Relaxed surfaces of P4Ta16C8Se8Cs (P-6m2)

Miller indices refer to the conventional cell with roughly a = 6.7 Å, c = 17.7 Å. A slab's termination, or an adsorbate's site, needn't be the most stable one. Unless it was free, the lattice is the bulk crystal's, which may come from another functional.

A (0001) slab with O added as an adsorbate (16 C, 2 Cs, 1 O, 8 P, 16 Se and 32 Ta atoms), relaxed in r2SCAN with the first 41 atoms held:
75
Lattice="6.6559 0 0 0 11.5283 0 0 0 34.0844" pbc="T T F"
Cs 0 7.682 7.275
Se 1.666 0.965 10.034
Se 4.99 0.965 10.034
Se 0 3.841 10.033
Se 3.328 3.837 10.035
Se 3.328 9.611 10.028
Se 1.682 6.714 10.052
Se 4.974 6.714 10.052
Se 0 9.634 10.052
Ta 0 1.918 11.804
Ta 3.328 1.922 11.804
Ta 1.665 4.784 11.815
Ta 4.991 4.784 11.815
Ta 0 7.684 11.815
Ta 3.328 7.702 11.821
Ta 1.677 10.578 11.811
Ta 4.979 10.578 11.811
C 0 0.001 12.931
C 3.328 0.006 12.937
C 1.663 2.877 12.935
C 4.992 2.877 12.935
C 0 5.761 12.931
C 3.328 5.764 12.93
C 1.662 8.65 12.933
C 4.994 8.65 12.933
Ta 1.667 0.965 14.081
Ta 4.989 0.965 14.081
Ta 0 3.841 14.081
Ta 3.328 3.84 14.084
Ta 1.665 6.724 14.077
Ta 4.991 6.724 14.077
Ta 0 9.608 14.074
Ta 3.328 9.609 14.079
P 0 1.92 15.794
P 3.328 1.92 15.794
P 1.664 4.803 15.792
P 4.992 4.803 15.792
P 0 7.685 15.791
P 3.328 7.684 15.791
P 1.664 10.567 15.792
P 4.992 10.567 15.792
Ta 1.663 0.958 17.525
Ta 4.994 0.953 17.501
Ta 0 3.854 17.505
Ta 3.328 3.854 17.508
Ta 1.66 6.728 17.505
Ta 4.995 6.727 17.505
Ta 3.334 9.604 17.502
Ta 6.65 9.603 17.5
C 1.665 2.892 18.649
C 4.992 2.886 18.638
C 0 5.767 18.649
C 1.664 8.642 18.647
C 3.327 5.763 18.653
C 4.992 8.637 18.65
C 3.332 11.52 18.654
C 6.653 11.522 18.655
Ta 3.353 1.934 19.767
Ta 6.633 1.946 19.767
Ta 1.653 4.814 19.774
Ta 5.001 4.811 19.777
Ta 3.33 7.678 19.781
Ta 6.654 7.681 19.782
Ta 1.662 10.522 19.779
Ta 4.994 10.546 19.766
Se 5.006 0.939 21.533
Se 1.658 0.965 21.463
Se 3.323 3.86 21.542
Se 6.655 3.847 21.56
Se 1.662 6.728 21.553
Se 4.993 6.726 21.553
Se 3.331 9.603 21.556
Se 6.652 9.601 21.557
O 1.672 1.033 23.163
Cs 3.798 2.054 24.544

A (0001) slab with O added as an adsorbate (16 C, 2 Cs, 1 O, 8 P, 16 Se and 32 Ta atoms), relaxed in r2SCAN with the first 41 atoms held:
75
Lattice="6.6559 0 0 0 11.5283 0 0 0 34.0844" pbc="T T F"
Cs 0 7.682 7.275
Se 1.666 0.965 10.034
Se 4.99 0.965 10.034
Se 0 3.841 10.033
Se 3.328 3.837 10.035
Se 3.328 9.611 10.028
Se 1.682 6.714 10.052
Se 4.974 6.714 10.052
Se 0 9.634 10.052
Ta 0 1.918 11.804
Ta 3.328 1.922 11.804
Ta 1.665 4.784 11.815
Ta 4.991 4.784 11.815
Ta 0 7.684 11.815
Ta 3.328 7.702 11.821
Ta 1.677 10.578 11.811
Ta 4.979 10.578 11.811
C 0 0.001 12.931
C 3.328 0.006 12.937
C 1.663 2.877 12.935
C 4.992 2.877 12.935
C 0 5.761 12.931
C 3.328 5.764 12.93
C 1.662 8.65 12.933
C 4.994 8.65 12.933
Ta 1.667 0.965 14.081
Ta 4.989 0.965 14.081
Ta 0 3.841 14.081
Ta 3.328 3.84 14.084
Ta 1.665 6.724 14.077
Ta 4.991 6.724 14.077
Ta 0 9.608 14.074
Ta 3.328 9.609 14.079
P 0 1.92 15.794
P 3.328 1.92 15.794
P 1.664 4.803 15.792
P 4.992 4.803 15.792
P 0 7.685 15.791
P 3.328 7.684 15.791
P 1.664 10.567 15.792
P 4.992 10.567 15.792
Ta 1.663 0.958 17.504
Ta 4.993 0.959 17.506
Ta 0.009 3.84 17.505
Ta 3.319 3.84 17.505
Ta 1.663 6.722 17.497
Ta 4.993 6.728 17.526
Ta 0.003 9.617 17.504
Ta 3.325 9.617 17.506
C 4.992 2.872 18.645
C 0.003 5.764 18.65
C 1.664 8.653 18.635
C 1.664 2.879 18.655
C 3.325 5.763 18.65
C 4.992 8.652 18.655
C 0 11.524 18.653
C 3.328 11.524 18.653
Ta 0.005 1.905 19.774
Ta 3.323 1.905 19.773
Ta 1.663 4.815 19.762
Ta 4.993 4.769 19.764
Ta 0.04 7.707 19.778
Ta 3.288 7.707 19.778
Ta 1.663 10.566 19.785
Ta 4.993 10.564 19.78
Se 0.015 3.84 21.538
Se 3.313 3.84 21.537
Se 4.992 6.734 21.452
Se 1.664 0.957 21.554
Se 4.992 0.961 21.554
Se 1.664 6.724 21.563
Se 3.329 9.611 21.558
Se 6.655 9.611 21.559
O 4.992 6.667 23.146
Cs 4.995 4.389 24.564

A (0001) slab (16 C, 2 Cs, 8 P, 16 Se and 32 Ta atoms), relaxed in r2SCAN with the first 41 atoms held:
74
Lattice="6.6559 0 0 0 11.5283 0 0 0 34.0844" pbc="T T F"
Cs 0 7.682 7.275
Se 1.666 0.965 10.034
Se 4.99 0.965 10.034
Se 0 3.841 10.033
Se 3.328 3.837 10.035
Se 3.328 9.611 10.028
Se 1.682 6.714 10.052
Se 4.974 6.714 10.052
Se 0 9.634 10.052
Ta 0 1.918 11.804
Ta 3.328 1.922 11.804
Ta 1.665 4.784 11.815
Ta 4.991 4.784 11.815
Ta 0 7.684 11.815
Ta 3.328 7.702 11.821
Ta 1.677 10.578 11.811
Ta 4.979 10.578 11.811
C 0 0.001 12.931
C 3.328 0.006 12.937
C 1.663 2.877 12.935
C 4.992 2.877 12.935
C 0 5.761 12.931
C 3.328 5.764 12.93
C 1.662 8.65 12.933
C 4.994 8.65 12.933
Ta 1.667 0.965 14.081
Ta 4.989 0.965 14.081
Ta 0 3.841 14.081
Ta 3.328 3.84 14.084
Ta 1.665 6.724 14.077
Ta 4.991 6.724 14.077
Ta 0 9.608 14.074
Ta 3.328 9.609 14.079
P 0 1.92 15.794
P 3.328 1.92 15.794
P 1.664 4.803 15.792
P 4.992 4.803 15.792
P 0 7.685 15.791
P 3.328 7.684 15.791
P 1.664 10.567 15.792
P 4.992 10.567 15.792
Ta 1.663 0.96 17.51
Ta 4.993 0.96 17.51
Ta 0 3.846 17.509
Ta 3.328 3.845 17.513
Ta 1.66 6.729 17.506
Ta 4.995 6.729 17.506
Ta 0 9.605 17.503
Ta 3.328 9.605 17.505
C 0 5.768 18.647
C 1.664 8.64 18.649
C 4.991 8.64 18.649
C 1.666 2.884 18.651
C 4.99 2.884 18.651
C 3.328 5.762 18.653
C 0 11.526 18.654
C 3.328 11.523 18.652
Ta 0 1.935 19.763
Ta 3.328 1.918 19.768
Ta 1.65 4.812 19.774
Ta 5.005 4.813 19.773
Ta 0 7.684 19.78
Ta 3.328 7.68 19.78
Ta 1.663 10.547 19.769
Ta 4.993 10.547 19.77
Se 1.646 0.948 21.533
Se 5.009 0.949 21.534
Se 3.328 3.867 21.534
Se 0 9.6 21.55
Se 0 3.845 21.557
Se 1.662 6.728 21.551
Se 4.994 6.728 21.55
Se 3.328 9.604 21.552
Cs 3.322 1.924 24.312
